Relaxed surfaces of Bi13O20 (P23)

Miller indices refer to the conventional cell with roughly a = 10.3 Å. A slab's termination, or an adsorbate's site, needn't be the most stable one. Unless it was free, the lattice is the bulk crystal's, which may come from another functional.

A (110) slab (26 Bi and 40 O atoms), relaxed in r2SCAN with the first 26 atoms held:
66
Lattice="10.3225 0 0 0 14.5982 0 0 0 21.8464" pbc="T T F"
Bi 6.986 1.174 9.493
Bi 1.875 8.497 9.557
Bi 3.337 1.43 9.749
Bi 8.447 8.666 9.725
Bi 0.181 3.661 9.866
Bi 5.28 10.905 9.882
O 5.059 2.736 10.132
O 10.225 10.04 10.138
Bi 0 0 10.923
O 9.167 1.634 10.923
O 1.91 2.701 10.923
O 7.042 4.64 10.923
O 3.861 5.46 10.923
Bi 5.161 7.299 10.923
O 3.861 9.138 10.923
O 7.042 9.958 10.923
O 1.91 11.897 10.923
O 9.167 12.965 10.923
O 10.225 4.558 11.708
O 5.059 11.862 11.715
Bi 5.28 3.693 11.964
Bi 0.181 10.937 11.981
Bi 8.447 5.933 12.122
Bi 3.337 13.168 12.097
Bi 1.875 6.101 12.29
Bi 6.986 13.424 12.353
Bi 0.559 6.297 7.523
Bi 5.636 13.523 7.55
O 7.678 14.254 7.853
O 2.582 7.062 7.968
O 5.155 0.77 8.285
O 0.013 8.089 8.306
O 2.764 2.922 8.428
O 7.874 10.225 8.4
O 2.598 10.092 8.488
O 7.757 2.802 8.578
Bi 8.586 12.214 8.728
Bi 3.495 4.935 8.801
Bi 7.153 4.895 8.782
Bi 1.955 12.06 8.787
O 9.169 5.417 8.855
O 3.932 12.732 8.929
O 1.441 5.28 9.269
O 6.6 7.178 9.328
O 6.579 12.583 9.339
O 1.118 14.542 9.292
O 6.579 2.015 12.507
O 6.6 7.421 12.518
O 1.118 0.056 12.555
O 1.441 9.319 12.577
O 3.932 1.866 12.917
O 9.169 9.182 12.992
Bi 3.495 9.663 13.045
Bi 8.586 2.384 13.119
Bi 1.955 2.538 13.06
Bi 7.153 9.703 13.064
O 7.757 11.796 13.269
O 7.874 4.373 13.446
O 2.598 4.506 13.359
O 2.764 11.676 13.418
O 0.013 6.509 13.54
O 5.155 13.829 13.561
O 2.582 7.537 13.878
O 7.678 0.344 13.994
Bi 5.636 1.075 14.296
Bi 0.559 8.301 14.324

A (110) slab with H added as an adsorbate (26 Bi, 1 H and 40 O atoms, net moment 1 μB), relaxed in r2SCAN with the first 38 atoms held:
67
Lattice="10.3225 0 0 0 14.5982 0 0 0 21.8464" pbc="T T F"
Bi 0.559 6.297 6.273
Bi 5.636 13.523 6.3
O 7.678 14.254 6.603
O 2.582 7.062 6.718
O 5.155 0.77 7.035
O 0.013 8.089 7.056
O 2.764 2.922 7.178
O 2.598 10.092 7.238
O 7.874 10.225 7.15
O 7.757 2.802 7.328
Bi 7.153 4.895 7.532
Bi 1.955 12.06 7.537
Bi 8.586 12.214 7.478
Bi 3.495 4.935 7.551
O 9.169 5.417 7.605
O 3.932 12.732 7.679
O 1.441 5.28 8.019
O 1.118 14.542 8.042
O 6.6 7.178 8.078
O 6.579 12.583 8.089
Bi 6.986 1.174 8.243
Bi 1.875 8.497 8.307
Bi 3.337 1.43 8.499
Bi 8.447 8.666 8.475
Bi 0.181 3.661 8.616
Bi 5.28 10.905 8.632
O 5.059 2.736 8.882
O 10.225 10.04 8.888
Bi 0 0 9.673
O 9.167 1.634 9.673
O 1.91 2.701 9.673
O 7.042 4.64 9.673
O 3.861 5.46 9.673
Bi 5.161 7.299 9.673
O 3.861 9.138 9.673
O 7.042 9.958 9.673
O 1.91 11.897 9.673
O 9.167 12.965 9.673
O 0.007 4.573 10.515
O 5.139 11.737 10.58
Bi 0.053 11.035 10.732
Bi 5.221 3.663 10.765
Bi 6.766 13.143 11.037
Bi 3.11 13.224 11.015
Bi 1.665 5.886 11.108
Bi 8.281 5.863 11.066
O 6.567 7.332 11.34
O 6.529 1.903 11.402
O 1.399 9.27 11.435
O 1.402 14.495 11.381
O 3.888 1.871 11.6
O 9.101 9.142 11.746
Bi 1.892 2.397 11.789
Bi 7.078 9.661 11.81
Bi 3.443 9.765 11.79
O 7.808 11.688 12.015
Bi 8.462 2.433 12.176
O 2.509 4.411 12.223
O 2.596 11.661 12.272
O 7.667 4.391 12.404
O 0.041 6.527 12.475
O 5.471 13.804 12.599
O 2.617 7.703 13
Bi 0.367 8.419 13.125
Bi 5.542 1.16 13.259
H 3.032 7.184 13.699
O 7.593 1.383 13.752

A (110) slab with H added as an adsorbate (26 Bi, 1 H and 40 O atoms, net moment 1 μB), relaxed in r2SCAN with the first 38 atoms held:
67
Lattice="10.3225 0 0 0 14.5982 0 0 0 21.8464" pbc="T T F"
Bi 0.559 6.297 6.273
Bi 5.636 13.523 6.3
O 7.678 14.254 6.603
O 2.582 7.062 6.718
O 5.155 0.77 7.035
O 0.013 8.089 7.056
O 2.764 2.922 7.178
O 2.598 10.092 7.238
O 7.874 10.225 7.15
O 7.757 2.802 7.328
Bi 7.153 4.895 7.532
Bi 1.955 12.06 7.537
Bi 8.586 12.214 7.478
Bi 3.495 4.935 7.551
O 9.169 5.417 7.605
O 3.932 12.732 7.679
O 1.441 5.28 8.019
O 1.118 14.542 8.042
O 6.6 7.178 8.078
O 6.579 12.583 8.089
Bi 6.986 1.174 8.243
Bi 1.875 8.497 8.307
Bi 3.337 1.43 8.499
Bi 8.447 8.666 8.475
Bi 0.181 3.661 8.616
Bi 5.28 10.905 8.632
O 5.059 2.736 8.882
O 10.225 10.04 8.888
Bi 0 0 9.673
O 9.167 1.634 9.673
O 1.91 2.701 9.673
O 7.042 4.64 9.673
O 3.861 5.46 9.673
Bi 5.161 7.299 9.673
O 3.861 9.138 9.673
O 7.042 9.958 9.673
O 1.91 11.897 9.673
O 9.167 12.965 9.673
O 5.151 11.804 10.545
O 10.2 4.426 10.559
Bi 5.265 3.761 10.711
Bi 0.042 10.994 10.758
Bi 8.393 5.97 10.99
Bi 6.791 13.156 11.012
Bi 3.089 13.084 11.103
Bi 1.752 5.907 11.228
O 6.581 7.339 11.322
O 1.316 9.267 11.308
O 6.631 1.964 11.447
O 1.395 14.509 11.363
O 3.934 1.811 11.632
O 9.083 9.141 11.737
Bi 1.922 2.366 11.786
Bi 3.362 9.52 11.828
Bi 7.069 9.656 11.814
Bi 8.631 2.602 11.909
O 7.77 11.706 12.039
O 2.572 4.35 12.256
O 7.756 4.47 12.301
O 2.56 11.506 12.321
O 10.251 6.449 12.446
O 5.495 13.875 12.588
O 2.479 7.528 12.713
Bi 5.498 1.232 13.134
Bi 0.453 8.325 13.088
O 7.793 1.343 13.657
H 8.232 1.108 14.479

A (110) slab (26 Bi and 40 O atoms), relaxed in r2SCAN with the first 38 atoms held:
66
Lattice="10.3225 0 0 0 14.5982 0 0 0 21.8464" pbc="T T F"
Bi 0.559 6.297 6.273
Bi 5.636 13.523 6.3
O 7.678 14.254 6.603
O 2.582 7.062 6.718
O 5.155 0.77 7.035
O 0.013 8.089 7.056
O 2.764 2.922 7.178
O 2.598 10.092 7.238
O 7.874 10.225 7.15
O 7.757 2.802 7.328
Bi 7.153 4.895 7.532
Bi 1.955 12.06 7.537
Bi 8.586 12.214 7.478
Bi 3.495 4.935 7.551
O 9.169 5.417 7.605
O 3.932 12.732 7.679
O 1.441 5.28 8.019
O 1.118 14.542 8.042
O 6.6 7.178 8.078
O 6.579 12.583 8.089
Bi 6.986 1.174 8.243
Bi 1.875 8.497 8.307
Bi 3.337 1.43 8.499
Bi 8.447 8.666 8.475
Bi 0.181 3.661 8.616
Bi 5.28 10.905 8.632
O 5.059 2.736 8.882
O 10.225 10.04 8.888
Bi 0 0 9.673
O 9.167 1.634 9.673
O 1.91 2.701 9.673
O 7.042 4.64 9.673
O 3.861 5.46 9.673
Bi 5.161 7.299 9.673
O 3.861 9.138 9.673
O 7.042 9.958 9.673
O 1.91 11.897 9.673
O 9.167 12.965 9.673
O 10.317 4.542 10.521
O 5.06 11.891 10.514
Bi 5.238 3.689 10.758
Bi 0.037 10.939 10.79
Bi 8.34 5.861 11.069
Bi 3.091 13.014 11.142
Bi 6.742 13.203 11.062
Bi 1.714 5.951 11.166
O 6.601 7.363 11.309
O 1.325 9.251 11.32
O 1.158 14.457 11.305
O 6.504 1.894 11.459
O 3.852 1.876 11.598
O 9.097 9.161 11.727
Bi 1.873 2.478 11.792
Bi 7.079 9.639 11.82
Bi 3.383 9.475 11.868
O 7.745 11.713 11.996
O 2.55 4.418 12.222
Bi 8.375 2.462 12.338
O 7.644 4.43 12.422
O 2.56 11.469 12.36
O 10.309 6.458 12.477
O 5.457 13.816 12.632
O 2.517 7.627 12.813
Bi 0.483 8.324 13.141
Bi 5.406 1.184 13.283
O 7.407 1.58 13.925

A (110) slab (26 Bi and 40 O atoms), relaxed in HSE06+D4 with the first 38 atoms held:
66
Lattice="10.3225 0 0 0 14.5982 0 0 0 21.8464" pbc="T T F"
Bi 0.559 6.297 6.273
Bi 5.636 13.523 6.3
O 7.678 14.254 6.603
O 2.582 7.062 6.718
O 5.155 0.77 7.035
O 0.013 8.089 7.056
O 2.764 2.922 7.178
O 2.598 10.092 7.238
O 7.874 10.225 7.15
O 7.757 2.802 7.328
Bi 7.153 4.895 7.532
Bi 1.955 12.06 7.537
Bi 8.586 12.214 7.478
Bi 3.495 4.935 7.551
O 9.169 5.417 7.605
O 3.932 12.732 7.679
O 1.441 5.28 8.019
O 1.118 14.542 8.042
O 6.6 7.178 8.078
O 6.579 12.583 8.089
Bi 6.986 1.174 8.243
Bi 1.875 8.497 8.307
Bi 3.337 1.43 8.499
Bi 8.447 8.666 8.475
Bi 0.181 3.661 8.616
Bi 5.28 10.905 8.632
O 5.059 2.736 8.882
O 10.225 10.04 8.888
Bi 0 0 9.673
O 9.167 1.634 9.673
O 1.91 2.701 9.673
O 7.042 4.64 9.673
O 3.861 5.46 9.673
Bi 5.161 7.299 9.673
O 3.861 9.138 9.673
O 7.042 9.958 9.673
O 1.91 11.897 9.673
O 9.167 12.965 9.673
O 10.309 4.553 10.488
O 5.054 11.909 10.48
Bi 5.237 3.693 10.732
Bi 0.042 10.937 10.766
Bi 8.331 5.871 11.026
Bi 6.737 13.193 11.022
Bi 1.696 5.941 11.116
Bi 3.092 13.006 11.112
O 6.6 7.357 11.273
O 1.335 9.279 11.288
O 1.144 14.451 11.281
O 6.522 1.934 11.406
O 3.863 1.901 11.564
O 9.101 9.183 11.696
Bi 1.896 2.478 11.772
Bi 3.386 9.478 11.836
Bi 7.094 9.644 11.796
O 7.702 11.709 11.977
O 2.507 4.422 12.188
Bi 8.401 2.491 12.254
O 2.598 11.47 12.33
O 7.685 4.447 12.386
O 10.311 6.484 12.398
O 5.472 13.856 12.562
O 2.514 7.635 12.738
Bi 0.496 8.325 13.076
Bi 5.462 1.206 13.219
O 7.465 1.557 13.822

A (110) slab with H added as an adsorbate (26 Bi, 1 H and 40 O atoms, net moment 1 μB), relaxed in HSE06+D4 with the first 38 atoms held:
67
Lattice="10.3225 0 0 0 14.5982 0 0 0 21.8464" pbc="T T F"
Bi 0.559 6.297 6.273
Bi 5.636 13.523 6.3
O 7.678 14.254 6.603
O 2.582 7.062 6.718
O 5.155 0.77 7.035
O 0.013 8.089 7.056
O 2.764 2.922 7.178
O 2.598 10.092 7.238
O 7.874 10.225 7.15
O 7.757 2.802 7.328
Bi 7.153 4.895 7.532
Bi 1.955 12.06 7.537
Bi 8.586 12.214 7.478
Bi 3.495 4.935 7.551
O 9.169 5.417 7.605
O 3.932 12.732 7.679
O 1.441 5.28 8.019
O 1.118 14.542 8.042
O 6.6 7.178 8.078
O 6.579 12.583 8.089
Bi 6.986 1.174 8.243
Bi 1.875 8.497 8.307
Bi 3.337 1.43 8.499
Bi 8.447 8.666 8.475
Bi 0.181 3.661 8.616
Bi 5.28 10.905 8.632
O 5.059 2.736 8.882
O 10.225 10.04 8.888
Bi 0 0 9.673
O 9.167 1.634 9.673
O 1.91 2.701 9.673
O 7.042 4.64 9.673
O 3.861 5.46 9.673
Bi 5.161 7.299 9.673
O 3.861 9.138 9.673
O 7.042 9.958 9.673
O 1.91 11.897 9.673
O 9.167 12.965 9.673
O 0.001 4.584 10.482
O 5.139 11.748 10.549
Bi 5.219 3.669 10.741
Bi 0.064 11.037 10.705
Bi 8.258 5.869 11.036
Bi 6.758 13.139 10.994
Bi 3.099 13.221 10.99
Bi 1.645 5.882 11.052
O 6.558 7.317 11.31
O 1.4 14.48 11.342
O 6.541 1.938 11.355
O 1.409 9.299 11.399
O 3.89 1.903 11.572
O 9.102 9.164 11.726
Bi 1.909 2.414 11.77
Bi 7.092 9.678 11.785
Bi 3.446 9.775 11.76
O 7.764 11.692 11.995
Bi 8.476 2.454 12.111
O 2.472 4.423 12.181
O 2.623 11.669 12.248
O 7.687 4.402 12.371
O 0.057 6.554 12.408
O 5.48 13.837 12.528
O 2.628 7.735 12.942
Bi 0.381 8.428 13.061
Bi 5.584 1.174 13.191
H 3.047 7.213 13.632
O 7.628 1.361 13.654
